Relaxed point defects in Hf3ZrO8 (P1)

Each is one defect in a periodic cell, named by the atoms that it adds and removes. Nearby atoms may have rearranged, and its site needn't be the most stable one. Unless it was free, the lattice is the bulk crystal's, which may come from another functional.

W in place of one Zr atom (Hf24O64WZr7, charge -2, atomic moments summing to 1.9 μB), relaxed in HSE06:
96
Lattice="-0.0023 -0.0165 10.5124 10.0809 -0.0064 5.2557 -0.0294 10.1297 5.2562" pbc="T T T"
Hf 0.005 0.005 0.025
O 1.052 0.826 1.704
Hf 0.021 2.533 2.28
O 1.671 3.31 3.175
O 4.197 1.387 3.804
O 1.648 0.809 4.33
O 6.764 0.706 4.409
O 1.669 5.818 4.413
Hf 2.719 2.545 4.865
Hf 4.997 0.042 5.214
Hf -0.008 5.06 5.269
Hf 5.017 5.089 5.285
O 1.01 3.245 5.778
O 6.056 3.305 5.809
O 0.938 8.287 5.754
O 3.642 1.289 6.297
O 8.739 1.289 6.27
O 3.661 6.369 6.304
O 3.687 3.834 6.514
O 0.969 0.692 6.961
O 6.013 0.762 6.978
O 0.915 5.688 7.025
O 6.011 5.841 7.018
Hf 0.017 2.509 7.497
Hf 5.007 2.549 7.54
Hf 0.009 7.628 7.573
Hf 4.934 7.658 7.552
Zr 2.667 0.016 7.861
Zr 7.687 -0.004 7.863
Zr 2.645 5.119 7.914
Zr 7.689 5.07 7.886
W 2.178 9.697 8.043
O 1.923 7.676 8.29
O 1.684 3.212 8.399
O 6.698 3.252 8.427
O 6.661 8.317 8.441
O 9.065 1.248 8.881
O 4.023 1.276 8.87
O 9.075 6.348 8.917
O 4.131 6.316 8.992
O 9.075 3.786 9.149
O 3.938 8.878 9.124
O 4.051 3.789 9.151
O 1.672 0.715 9.63
O 6.68 0.75 9.632
O 6.745 5.779 9.674
O 1.74 5.629 9.751
Hf 2.68 2.535 10.171
Hf 7.717 2.519 10.166
Hf 2.705 7.52 10.205
Hf 7.702 7.607 10.175
Hf -0.014 10.085 10.414
Hf 4.998 0.012 10.524
Hf 5.05 5.044 10.536
O 0.98 8.289 10.967
O 0.994 3.261 11.06
O 6.095 3.306 11.076
O 6.019 8.339 11.054
O 3.834 1.4 11.409
O 8.726 1.257 11.496
O 3.691 6.34 11.584
O 8.713 6.36 11.551
O 3.664 8.877 11.743
O 8.68 8.889 11.75
O 3.686 3.83 11.778
O 8.735 3.789 11.762
O 6.048 0.716 12.273
O 0.963 5.812 12.276
O 6.031 5.823 12.281
Hf 4.999 2.481 12.799
Hf 5.01 7.618 12.791
Zr 7.73 -0.015 13.132
Zr 7.721 5.05 13.136
Zr 2.67 5.087 13.157
O 6.715 3.227 13.686
O 1.657 8.294 13.652
O 6.658 8.315 13.706
O 9.1 1.262 14.16
O 9.092 6.321 14.211
O 4.036 6.375 14.205
O 9.078 3.781 14.404
O 4.026 3.859 14.399
O 8.967 8.815 14.42
O 4.012 8.884 14.381
O 6.701 5.783 14.906
Hf 7.71 2.511 15.411
Hf 2.664 7.623 15.431
Hf 7.66 7.571 15.455
Hf 10.052 5.034 15.784
O 5.985 8.332 16.342
O 8.693 6.326 16.809
O 8.73 3.789 17.025
O 8.707 8.84 17.015
O 3.553 8.89 16.997
Hf 10.045 7.583 18.047
O 9.061 8.849 19.648

W in place of one Zr atom (Hf24O64WZr7, charge -3, atomic moments summing to 1 μB), loosely relaxed in HSE06:
96
Lattice="-0.0023 -0.0165 10.5124 10.0809 -0.0064 5.2557 -0.0294 10.1297 5.2562" pbc="T T T"
Hf 0.012 0.007 0.03
O 1.025 0.766 1.726
Hf 0.053 2.494 2.301
O 1.682 3.37 3.15
O 4.187 1.398 3.778
O 1.608 0.993 4.236
O 6.767 0.71 4.387
O 1.677 5.834 4.421
Hf 2.73 2.596 4.844
Hf 4.998 0.058 5.198
Hf -0.01 5.057 5.261
Hf 5.026 5.104 5.278
O 1.022 3.264 5.77
O 6.063 3.306 5.795
O 0.938 8.289 5.754
O 3.646 1.315 6.271
O 8.734 1.279 6.253
O 3.67 6.378 6.294
O 3.696 3.856 6.503
O 0.999 0.651 6.899
O 6.014 0.769 6.966
O 0.9 5.673 7.02
O 6.014 5.824 7.016
Hf 0.016 2.478 7.457
Hf 5.009 2.557 7.527
Hf 4.945 7.659 7.546
Hf 0.021 7.62 7.568
Zr 2.678 0.023 7.852
Zr 7.686 -0.01 7.858
Zr 7.69 5.043 7.888
Zr 2.638 5.13 7.91
O 1.958 7.62 8.207
W 2.186 9.68 8.194
O 1.689 3.191 8.376
O 6.696 3.241 8.42
O 6.683 8.302 8.426
O 9.041 1.229 8.861
O 4.028 1.286 8.856
O 9.068 6.322 8.933
O 4.124 6.32 8.983
O 4.051 3.799 9.137
O 4.012 8.88 9.09
O 9.075 3.762 9.162
O 1.679 0.711 9.621
O 6.668 0.736 9.628
O 1.731 5.609 9.742
O 6.734 5.783 9.669
Hf 2.679 2.543 10.15
Hf 2.664 7.578 10.132
Hf 7.731 2.48 10.174
Hf 7.698 7.608 10.168
Hf 0.165 9.928 10.32
Hf 4.99 0.011 10.532
Hf 5.034 5.064 10.533
O 0.992 3.225 11.049
O 0.906 8.108 11.018
O 6.1 3.311 11.064
O 6.028 8.355 11.05
O 3.831 1.415 11.397
O 8.713 1.262 11.524
O 3.684 6.377 11.578
O 8.707 6.357 11.551
O 3.663 8.909 11.728
O 8.69 8.886 11.746
O 3.688 3.85 11.762
O 8.748 3.789 11.764
O 6.046 0.716 12.267
O 0.935 5.76 12.304
O 6.029 5.829 12.277
Hf 5.006 2.495 12.779
Hf 5.001 7.629 12.773
Zr 7.757 -0.012 13.098
Zr 7.729 5.049 13.133
Zr 2.678 5.125 13.141
O 1.66 8.291 13.647
O 6.722 3.227 13.674
O 6.653 8.309 13.705
O 9.122 1.252 14.153
O 9.101 6.31 14.214
O 4.048 6.398 14.209
O 9.077 3.774 14.406
O 4.05 3.883 14.374
O 8.964 8.789 14.396
O 4.01 8.897 14.376
O 6.71 5.779 14.901
Hf 7.72 2.504 15.406
Hf 2.668 7.639 15.437
Hf 7.67 7.57 15.457
Hf 10.053 5.019 15.798
O 5.987 8.327 16.333
O 8.672 6.298 16.819
O 8.744 3.763 17.04
O 8.701 8.815 17.006
O 3.564 8.902 17.008
Hf 10.028 7.56 18.066
O 9.064 8.842 19.644

W in place of one Zr atom (Hf24O64WZr7, charge -4), loosely relaxed in HSE06:
96
Lattice="-0.0023 -0.0165 10.5124 10.0809 -0.0064 5.2557 -0.0294 10.1297 5.2562" pbc="T T T"
O 1.192 1.015 1.822
Hf 0.009 2.6 2.31
O 1.672 3.391 3.157
O 4.161 1.382 3.752
O 1.6 0.996 4.287
O 6.741 0.706 4.394
O 1.726 5.754 4.422
Hf 2.708 2.589 4.834
Hf 4.975 0.056 5.171
Hf 0.004 5.085 5.278
Hf 5.039 5.066 5.273
O 0.863 7.941 5.644
Hf 0.265 9.962 5.682
O 1.019 3.277 5.758
O 6.059 3.282 5.784
O 8.834 1.24 6.233
O 3.65 1.313 6.266
O 3.672 6.345 6.296
O 3.7 3.841 6.517
O 0.997 0.648 6.942
O 6.022 0.768 6.959
O 6.004 5.823 7.016
O 0.877 5.594 7.076
Hf 0.007 2.485 7.436
Hf 5.015 2.544 7.519
Hf 4.927 7.663 7.536
Hf 0.019 7.567 7.565
Zr 7.692 -0.007 7.848
Zr 2.673 0.013 7.86
Zr 2.647 5.101 7.926
Zr 7.675 5.08 7.901
W 2.105 9.685 8.119
O 1.952 7.636 8.191
O 1.691 3.144 8.391
O 6.689 3.263 8.416
O 6.68 8.291 8.43
O 9.02 1.282 8.806
O 4.015 1.281 8.851
O 4.113 6.32 8.975
O 9.071 6.353 8.953
O 4.001 8.882 9.041
O 4.03 3.794 9.155
O 9.073 3.806 9.162
O 6.662 0.748 9.605
O 1.697 0.638 9.701
O 1.716 5.639 9.74
O 6.73 5.799 9.67
Hf 2.645 7.6 10.122
Hf 2.656 2.529 10.178
Hf 7.735 2.493 10.164
Hf 7.737 7.651 10.161
Hf 0.152 9.943 10.323
Hf 4.994 0.011 10.509
Hf 5.036 5.069 10.53
O 0.988 3.296 11.047
O 0.903 8.129 11.036
O 6.033 8.362 11.046
O 6.097 3.316 11.057
O 8.776 1.241 11.407
O 3.861 1.416 11.38
O 8.679 6.332 11.571
O 3.678 6.381 11.561
O 3.656 8.914 11.704
O 3.686 3.84 11.765
O 8.724 3.777 11.754
O 8.692 8.833 11.774
O 6.067 0.731 12.248
O 0.917 5.777 12.325
O 6.012 5.819 12.281
Hf 5.014 2.493 12.78
Hf 5.005 7.635 12.752
Zr 7.77 -0.009 13.101
Zr 7.719 5.046 13.144
Zr 2.67 5.118 13.126
O 1.7 8.263 13.633
O 6.703 3.254 13.685
O 6.652 8.304 13.7
O 8.962 1.387 13.993
O 9.082 6.339 14.242
O 4.056 6.386 14.196
O 4.043 8.888 14.337
O 9.075 3.821 14.417
O 4.051 3.869 14.369
O 8.932 8.829 14.421
O 6.703 5.792 14.91
Hf 7.764 2.462 15.39
Hf 2.706 7.578 15.402
Hf 7.665 7.587 15.464
Hf 10.039 5.062 15.804
O 5.983 8.339 16.34
O 8.657 6.322 16.845
O 3.541 8.872 16.929
O 8.703 3.783 17.026
O 8.692 8.82 17.017
Hf 10.022 7.604 18.1
O 9.087 8.901 19.663

F in place of one O atom (FHf24O63Zr8, charge -1), loosely relaxed in r2SCAN:
96
Lattice="-0.0023 -0.0165 10.5124 10.0809 -0.0064 5.2557 -0.0294 10.1297 5.2562" pbc="T T T"
O 0.897 0.659 1.734
Zr 2.706 0.154 2.661
F 1.407 3.631 3.258
O 4.301 1.227 3.817
O 6.818 0.666 4.444
O 1.685 5.87 4.401
O 1.683 0.668 4.468
Hf 2.698 2.424 4.836
Hf 0.012 5.048 5.227
Hf 5.01 5.06 5.268
O 1.025 3.244 5.758
O 6.04 3.26 5.799
O 0.974 8.315 5.787
O 3.67 1.29 6.31
O 8.697 1.284 6.302
O 3.66 6.363 6.285
O 3.707 3.82 6.508
O 0.961 0.716 7.031
O 6.018 0.717 7.035
O 0.957 5.77 7.011
O 5.998 5.797 7.011
Hf 10.051 2.429 7.478
Hf 0.001 2.528 7.524
Hf 5.015 2.539 7.541
Hf -0.015 7.594 7.532
Hf 4.992 7.628 7.536
Zr 2.687 0.019 7.872
Zr 7.729 -0.008 7.886
Zr 7.706 5.048 7.873
Zr 2.672 5.064 7.865
O 1.681 3.216 8.433
O 6.699 3.223 8.434
O 1.637 8.287 8.436
O 6.704 8.283 8.424
O 4.058 1.286 8.934
O 9.107 1.258 8.943
O 4.042 6.339 8.929
O 9.09 6.318 8.91
O 4.048 3.799 9.147
O 4.041 8.859 9.121
O 9.036 3.786 9.153
O 1.697 0.702 9.671
O 6.736 0.72 9.658
O 1.673 5.77 9.658
O 6.707 5.776 9.655
Hf 2.645 7.626 10.125
Hf 2.687 2.533 10.178
Hf 7.698 2.54 10.193
Hf 7.723 7.581 10.157
Hf 5.053 -0.008 10.514
Hf 5.019 5.071 10.514
Hf 5.036 10.114 10.532
O 1.005 3.235 11.092
O 6.025 3.285 11.082
O 0.985 8.322 11.068
O 6.051 8.297 11.063
O 3.732 1.288 11.506
O 8.708 1.267 11.546
O 8.708 6.316 11.518
O 3.667 6.388 11.545
O 3.614 3.848 11.749
O 8.691 8.848 11.739
O 3.668 8.882 11.735
O 8.726 3.78 11.757
O 0.978 5.814 12.248
O 6.028 0.724 12.277
O 5.987 5.797 12.28
Hf 4.913 2.525 12.825
Hf -0.016 7.594 12.796
Hf 5.032 7.636 12.786
Zr 7.708 -0.008 13.136
Zr 7.688 5.042 13.127
Zr 2.724 5.223 13.115
O 6.672 3.226 13.701
O 1.685 8.294 13.672
O 6.713 8.291 13.693
O 9.118 1.265 14.184
O 9.076 6.317 14.176
O 4.083 6.384 14.206
O 3.948 3.828 14.36
O 9.091 3.776 14.386
O 9.072 8.84 14.392
O 4.055 8.887 14.365
O 6.709 5.762 14.922
Hf 7.703 2.516 15.399
Hf 2.681 7.645 15.448
Hf 7.709 7.571 15.428
Hf 10.062 5.042 15.77
Hf 10.028 10.102 15.781
O 6.042 8.32 16.317
O 8.71 6.317 16.793
O 8.714 3.766 16.993
O 8.699 8.839 17.004
O 3.665 8.885 16.98
O 9.088 8.823 19.629
Hf 10.04 10.09 21.009

F in place of one O atom (FHf24O63Zr8, atomic moments summing to 0.7 μB), loosely relaxed in r2SCAN:
96
Lattice="-0.0023 -0.0165 10.5124 10.0809 -0.0064 5.2557 -0.0294 10.1297 5.2562" pbc="T T T"
O 0.919 0.759 1.73
Zr 2.694 0.072 2.647
F 1.589 3.298 3.158
O 4.195 1.273 3.774
O 6.77 0.693 4.413
O 1.662 0.776 4.436
O 1.682 5.788 4.381
Hf 2.726 2.471 4.964
Hf -0.002 -0.001 5.257
Hf 10.077 -0.003 5.259
Hf -0.011 5.072 5.253
Hf 5.018 5.052 5.258
O 6.02 3.247 5.793
O 1.033 3.288 5.775
O 0.993 8.341 5.806
O 3.681 1.27 6.321
O 8.676 1.292 6.286
O 3.664 6.335 6.283
O 3.69 3.788 6.518
O 0.981 0.742 7.021
O 6.014 0.719 7.028
O 0.964 5.798 7.008
O 6 5.791 7.008
Hf 9.946 2.485 7.462
Hf -0.018 7.607 7.545
Hf 5.006 7.614 7.535
Hf 5.034 2.526 7.562
Zr 2.68 -0.004 7.882
Zr 2.665 5.064 7.88
Zr 7.704 5.082 7.878
O 1.665 3.232 8.441
O 6.723 3.241 8.43
O 6.712 8.283 8.429
O 1.633 8.303 8.463
O 4.046 1.272 8.936
O 9.07 1.263 8.924
O 4.048 6.33 8.933
O 9.09 6.334 8.934
O 9.113 3.787 9.097
O 4.054 8.851 9.135
O 4.044 3.79 9.154
O 1.685 0.707 9.656
O 6.715 0.731 9.655
O 1.668 5.785 9.656
O 6.715 5.779 9.654
Hf 2.658 7.617 10.147
Hf 2.67 2.525 10.178
Hf 7.715 2.533 10.173
Hf 7.721 7.6 10.166
Hf 5.036 -0.009 10.52
Hf 5.024 5.061 10.513
Hf 5.025 10.118 10.515
O 0.992 3.265 11.095
O 6.041 3.275 11.068
O 1.007 8.349 11.084
O 6.057 8.323 11.074
O 3.71 1.293 11.518
O 8.719 1.273 11.536
O 8.696 6.338 11.545
O 3.659 6.362 11.549
O 8.722 3.794 11.729
O 3.674 8.869 11.743
O 8.706 8.864 11.748
O 3.642 3.813 11.771
O 6.025 0.731 12.275
O 0.964 5.785 12.267
O 5.991 5.797 12.271
Hf 4.987 2.517 12.802
Hf 10.07 2.528 12.783
Hf -0.018 7.596 12.799
Hf 5.028 7.621 12.789
Zr 7.723 -0.012 13.128
Zr 7.701 5.067 13.125
Zr 2.721 5.178 13.107
Zr 7.676 10.109 13.143
O 6.682 3.239 13.688
O 1.679 8.274 13.689
O 6.711 8.283 13.697
O 9.102 1.271 14.178
O 9.078 6.327 14.187
O 4.069 6.357 14.194
O 3.94 3.807 14.383
O 9.084 3.787 14.371
O 4.046 8.864 14.379
O 9.07 8.851 14.399
O 6.711 5.764 14.919
Hf 7.69 2.525 15.386
Hf 2.679 7.61 15.446
Hf 7.712 7.583 15.437
Hf 10.06 5.05 15.761
O 6.052 8.332 16.329
O 8.712 6.327 16.805
O 8.668 3.784 16.966
O 8.711 8.846 17.007
O 3.676 8.851 16.975
O 9.085 8.84 19.637

F in place of one O atom (FHf24O63Zr8, charge -2, atomic moments summing to 0.8 μB), loosely relaxed in r2SCAN:
96
Lattice="-0.0023 -0.0165 10.5124 10.0809 -0.0064 5.2557 -0.0294 10.1297 5.2562" pbc="T T T"
Hf 0.011 0.003 0.011
O 0.984 0.731 1.753
Hf -0.007 2.541 2.267
Zr 2.708 0.074 2.652
O 1.705 3.144 3.183
O 4.092 1.47 3.689
O 1.697 0.671 4.415
O 6.756 0.677 4.413
O 1.527 5.964 4.377
Hf 2.617 2.604 5
Hf 4.889 5.034 5.23
Hf 5.035 0.048 5.26
O 5.988 3.231 5.71
O 0.965 3.343 5.836
O 0.979 8.353 5.828
O 3.686 1.288 6.31
O 8.721 1.275 6.293
O 3.579 6.353 6.316
O 3.673 3.776 6.546
O 6.031 0.742 7.016
O 0.984 0.776 6.998
O 0.929 5.797 7.037
O 5.939 5.765 6.999
Hf 5.037 2.541 7.541
Hf 5.002 7.606 7.519
Hf -0.022 7.612 7.557
Zr 2.678 0.043 7.874
Zr 7.72 -0.005 7.88
Zr 2.648 5.091 7.884
Zr 7.668 5.079 7.851
O 1.676 3.225 8.432
O 6.749 3.216 8.391
O 1.673 8.3 8.44
O 6.696 8.28 8.411
O 4.087 1.286 8.936
O 9.115 1.258 8.933
O 9.005 6.341 8.92
O 4.032 6.376 8.943
O 4.066 3.816 9.117
O 9.132 3.794 9.095
O 4.052 8.93 9.122
O 6.669 5.788 9.637
O 1.711 0.714 9.672
O 6.738 0.721 9.659
O 1.68 5.788 9.675
Hf 7.774 2.539 10.143
Hf 2.697 2.546 10.172
Hf 2.679 7.623 10.179
Hf 7.667 7.598 10.171
Hf -0.006 5.057 10.541
Hf 4.985 5.082 10.526
Hf 10.025 5.112 10.507
Hf -0.022 10.105 10.523
O 6.078 3.273 11
O 0.998 3.244 11.059
O 0.99 8.302 11.073
O 6.017 8.374 11.059
O 3.727 1.25 11.51
O 8.727 1.273 11.541
O 8.686 6.363 11.543
O 3.676 6.361 11.55
O 3.665 3.745 11.69
O 8.697 3.811 11.706
O 3.648 8.88 11.732
O 8.698 8.866 11.764
O 6.035 0.609 12.242
O 6.04 5.852 12.22
O 0.937 5.733 12.317
Hf 5.153 2.431 12.658
Hf 10.036 2.557 12.806
Hf 0.004 7.538 12.824
Hf 4.984 7.588 12.785
Zr 7.689 5.044 13.144
Zr 2.705 4.929 13.287
O 6.937 2.994 13.561
O 6.681 8.302 13.684
O 1.639 8.368 13.683
F 4.857 4.124 13.783
O 9.162 1.237 14.212
O 9.094 6.315 14.196
O 4.04 6.376 14.253
O 9.128 3.786 14.389
O 9.069 8.839 14.4
O 4.022 8.873 14.354
O 6.702 5.734 14.906
Hf 7.719 2.505 15.407
Hf 7.688 7.537 15.405
Hf 2.639 7.615 15.413
Hf 5.014 10.074 15.73
O 6.01 8.265 16.286
O 8.691 6.322 16.795
O 8.694 3.777 16.98
O 8.723 8.833 17.024
O 3.66 8.86 16.99
Zr 7.739 10.103 18.412
O 9.069 8.824 19.67

F in place of one O atom (FHf48O127Zr16, charge +1), loosely relaxed in r2SCAN:
192
Lattice="10.0538 10.1398 -0.0004 -10.1103 10.1361 0.0004 10.0798 -0.0146 10.5119" pbc="T T T"
O -4.041 8.35 0.546
O 0.998 8.345 0.548
O 6.048 8.358 0.548
O -4.069 13.413 0.543
O 0.978 13.415 0.542
O 6.007 13.406 0.536
O 0.973 18.488 0.547
O 1.002 3.27 0.586
O -1.366 6.346 1.025
O 3.664 6.363 1.033
O -6.438 11.423 1.026
O -1.394 11.418 1.017
O 3.645 11.427 1.024
O 8.68 11.428 1.021
O -1.406 16.49 1.022
O 3.636 16.493 1.02
O -1.403 3.799 1.197
O -6.416 8.875 1.231
O -1.373 8.868 1.232
O 3.67 8.879 1.226
O 8.712 8.879 1.232
O -1.397 13.941 1.229
O 3.648 13.945 1.235
O 3.661 3.813 1.255
O 0.97 0.753 1.745
O -4.077 5.804 1.747
O 5.998 5.811 1.747
O 0.934 15.944 1.746
O 0.972 5.787 1.755
O -4.1 10.877 1.752
O 0.945 10.869 1.751
O 5.984 10.869 1.752
Hf -0.132 2.499 2.209
Hf -5.067 7.609 2.273
Hf -0.021 7.607 2.276
Hf 5.033 7.635 2.269
Hf -5.082 12.67 2.275
Hf -0.041 12.676 2.274
Hf 4.998 12.68 2.277
Hf -0.053 17.743 2.28
Zr -2.382 5.084 2.614
Zr 2.727 5.172 2.582
Zr -7.439 10.137 2.612
Zr -2.39 10.14 2.606
Zr 2.65 10.144 2.612
Zr 7.669 10.12 2.622
Zr -2.409 15.214 2.614
Zr 2.635 15.215 2.613
F 1.65 3.199 3.137
O -3.378 8.297 3.17
O 1.677 8.28 3.162
O 6.709 8.299 3.176
O -3.421 13.385 3.18
O 1.644 13.373 3.171
O 6.702 13.372 3.161
O 1.63 18.452 3.174
O 9.047 11.399 3.649
O 4.045 1.286 3.676
O -0.996 6.341 3.668
O 9.079 6.342 3.666
O 4.067 6.365 3.662
O -1.021 11.413 3.662
O 4.023 11.416 3.665
O 4.015 16.485 3.667
O 9.106 13.921 3.828
O 3.956 3.808 3.88
O -0.998 8.865 3.866
O 4.039 8.873 3.873
O 9.077 8.86 3.879
O -1.025 13.933 3.869
O 4.024 13.936 3.874
O 4.007 19.009 3.872
O 1.683 5.765 4.365
O 6.708 5.789 4.398
O -3.385 10.854 4.39
O 1.651 10.857 4.391
O 6.686 10.863 4.397
O 11.724 10.902 4.379
O 1.637 15.934 4.393
O 6.687 15.922 4.391
Hf -2.365 7.601 4.906
Hf 2.671 7.606 4.913
Hf 7.713 7.598 4.918
Hf -2.389 12.67 4.905
Hf 2.653 12.67 4.907
Hf 7.694 12.67 4.899
Hf 2.642 17.739 4.911
Hf 2.731 2.492 4.996
Hf -0.015 5.071 5.238
Hf -0.035 10.133 5.247
Hf 10.05 10.131 5.243
Hf -0.046 15.198 5.248
Hf 5.029 5.053 5.251
Hf -5.051 10.11 5.251
Hf 5.003 10.134 5.253
Hf 4.995 15.199 5.252
O 6.033 3.254 5.792
O 0.997 8.331 5.794
O 6.04 8.339 5.803
O 11.086 8.352 5.807
O 0.982 13.408 5.806
O 6.028 13.403 5.799
O 11.082 13.408 5.753
O 6.014 18.471 5.8
O 3.665 6.329 6.268
O 8.709 6.345 6.283
O -1.394 11.412 6.276
O 3.646 11.409 6.28
O 8.696 11.411 6.266
O 13.743 11.401 6.29
O 3.635 16.478 6.28
O 8.677 16.482 6.275
O 3.688 3.777 6.508
O 8.713 3.796 6.483
O -1.372 8.862 6.484
O 3.663 8.856 6.486
O 8.712 8.866 6.49
O 13.754 8.863 6.491
O 3.654 13.931 6.493
O 8.705 13.936 6.463
O 6.021 0.722 7.008
O 0.965 5.792 6.988
O 6.002 5.786 7.001
O 11.045 5.799 7.006
O 0.945 10.861 7.006
O 5.986 10.863 7.01
O 11.046 10.879 6.991
O 5.975 15.931 7.005
Hf -0.025 7.595 7.529
Hf 5.019 7.595 7.53
Hf 10.058 7.602 7.534
Hf -0.044 12.666 7.531
Hf 5.002 12.665 7.535
Hf 10.042 12.668 7.523
Hf 4.99 17.732 7.537
Hf 5.041 2.525 7.554
Zr 2.663 5.066 7.872
Zr 7.715 5.079 7.868
Zr -2.387 10.128 7.866
Zr 2.65 10.133 7.867
Zr 7.689 10.133 7.869
Zr 12.729 10.127 7.88
Zr 2.635 15.202 7.872
Zr 7.681 15.204 7.86
O 6.721 3.233 8.415
O 1.661 8.291 8.423
O 6.706 8.287 8.422
O 11.745 8.296 8.43
O 1.638 13.364 8.439
O 6.689 13.367 8.422
O 11.729 13.361 8.411
O 6.677 18.429 8.425
O 9.091 1.265 8.924
O 4.04 6.334 8.92
O 9.087 6.339 8.926
O 14.122 6.337 8.928
O 4.02 11.407 8.927
O 9.068 11.409 8.911
O 14.105 11.403 8.924
O 9.053 16.473 8.918
O 9.098 3.793 9.121
O 4.039 8.858 9.126
O 9.077 8.86 9.13
O 14.119 8.859 9.131
O 4.017 13.925 9.14
O 9.063 13.928 9.12
O 14.103 13.928 9.134
O 9.052 18.994 9.127
O 6.71 5.78 9.649
O 11.732 10.849 9.649
O 1.651 10.852 9.649
O 6.692 10.853 9.648
O 16.771 10.862 9.643
O 6.681 15.919 9.646
O 11.719 15.921 9.642
O 11.751 5.784 9.656
Hf 7.701 2.538 10.136
Hf 2.67 7.595 10.16
Hf 7.707 7.595 10.164
Hf 12.744 7.603 10.158
Hf 2.642 12.661 10.163
Hf 7.693 12.663 10.158
Hf 12.73 12.666 10.164
Hf 7.684 17.732 10.159
Hf 5.018 5.057 10.505
Hf 10.065 5.058 10.501
Hf -0.026 10.109 10.495
Hf 5.005 10.125 10.504
Hf 10.044 10.125 10.505
Hf 15.083 10.136 10.503
Hf 5.004 15.192 10.498
Hf 10.031 15.194 10.502

F in place of one O atom (FHf24O63Zr8, charge +1), loosely relaxed in HSE06:
96
Lattice="-0.0023 -0.0165 10.5124 10.0809 -0.0064 5.2557 -0.0294 10.1297 5.2562" pbc="T T T"
O 0.986 0.759 1.74
Zr 2.676 -0.004 2.617
F 1.643 3.214 3.142
O 4.04 1.285 3.671
O 6.724 0.729 4.377
O 1.673 0.771 4.373
O 1.682 5.772 4.357
Hf 2.74 2.483 5.006
Hf 5.036 5.045 5.257
Hf -0.005 5.066 5.25
O 1.04 3.279 5.767
O 6.031 3.252 5.793
O 1.01 8.345 5.807
O 3.705 1.258 6.294
O 8.719 1.276 6.264
O 3.682 6.326 6.271
O 3.701 3.777 6.53
O 1.013 0.746 6.99
O 6.034 0.724 7.009
O 0.989 5.806 6.989
O 6.025 5.799 6.995
Hf -0.008 2.519 7.523
Hf 9.949 2.48 7.459
Hf -0.021 7.59 7.536
Hf 5.025 7.591 7.53
Hf 5.054 2.515 7.562
Zr 2.671 5.06 7.882
Zr 7.712 5.073 7.873
O 1.661 3.244 8.438
O 6.733 3.247 8.429
O 1.655 8.321 8.439
O 6.704 8.301 8.434
O 4.038 1.262 8.923
O 9.067 1.252 8.9
O 4.039 6.334 8.92
O 9.083 6.331 8.921
O 9.13 3.776 9.091
O 4.032 8.865 9.135
O 4.041 3.785 9.155
O 1.672 0.72 9.638
O 6.708 0.734 9.643
O 1.665 5.797 9.641
O 6.714 5.787 9.638
Hf 2.672 2.514 10.163
Hf 7.729 2.518 10.16
Hf 2.672 7.596 10.155
Hf 7.724 7.589 10.161
Hf -0.011 5.045 10.499
Hf 5.041 5.048 10.506
Hf -0.02 10.113 10.506
Hf 5.034 10.107 10.508
O 1.006 3.262 11.099
O 6.054 3.268 11.059
O 1.018 8.345 11.071
O 6.06 8.342 11.067
O 3.679 1.265 11.538
O 8.739 1.258 11.517
O 3.677 6.34 11.541
O 8.718 6.334 11.535
O 8.737 3.787 11.731
O 3.67 3.795 11.777
O 3.686 8.857 11.752
O 8.724 8.859 11.755
O 6.028 0.734 12.262
O 0.99 5.779 12.258
O 6.016 5.802 12.254
Hf 5.025 2.509 12.782
Hf -0.014 7.579 12.789
Hf 5.037 7.604 12.787
Zr 7.71 5.058 13.124
Zr 2.734 5.153 13.096
Zr 2.653 10.1 13.143
Zr 7.676 10.093 13.142
O 6.683 3.252 13.688
O 1.671 8.278 13.69
O 6.706 8.294 13.698
O 9.082 1.256 14.156
O 4.058 6.343 14.171
O 9.076 6.321 14.171
O 3.947 3.792 14.403
O 9.081 3.778 14.373
O 9.071 8.843 14.4
O 4.031 8.851 14.401
O 6.709 5.775 14.9
Hf 7.699 2.518 15.384
Hf 2.676 7.577 15.433
Hf 7.714 7.571 15.432
Hf -0.025 10.095 15.757
Hf 5.01 10.112 15.773
O 6.053 8.337 16.327
O 8.733 6.318 16.791
O 8.681 3.774 16.969
O 3.673 8.843 17.014
O 8.726 8.842 17.012
Zr 7.691 10.1 18.374
O 9.077 8.839 19.643
